Relaxed surfaces of Sr6Fe4PbO10Cl6 (P4/mmm)

Miller indices refer to the conventional cell with roughly a = 5.6 Å, c = 15.5 Å. A slab's termination, or an adsorbate's site, needn't be the most stable one. Unless it was free, the lattice is the bulk crystal's, which may come from another functional.

A (001) slab (6 Cl, 4 Fe, 10 O, 1 Pb and 6 Sr atoms), relaxed in r2SCAN+U with the first 12 atoms held:
27
Lattice="5.5923 0 0 0 5.5923 0 0 0 28.1134" pbc="T T F"
O 0 0 12.583
Sr 2.796 0 12.583
Sr 0 2.796 12.583
O 2.796 2.796 12.583
Fe 0 0 14.454
Fe 2.796 2.796 14.472
O 1.395 1.395 14.721
O 4.198 1.395 14.721
O 1.395 4.198 14.721
O 4.198 4.198 14.721
Sr 2.796 0 16.306
Sr 0 2.796 16.306
Cl 0 0 7.667
Cl 2.796 2.796 7.667
Sr 2.796 0 8.868
Sr 0 2.796 8.868
O 1.398 1.398 10.447
O 4.194 1.398 10.447
O 1.398 4.194 10.447
O 4.194 4.194 10.447
Fe 0 0 10.702
Fe 2.796 2.796 10.702
Cl 2.796 2.796 17.352
Cl 0 0 17.482
Cl 2.796 0 19.758
Cl 0 2.796 19.758
Pb 0 0 20.236
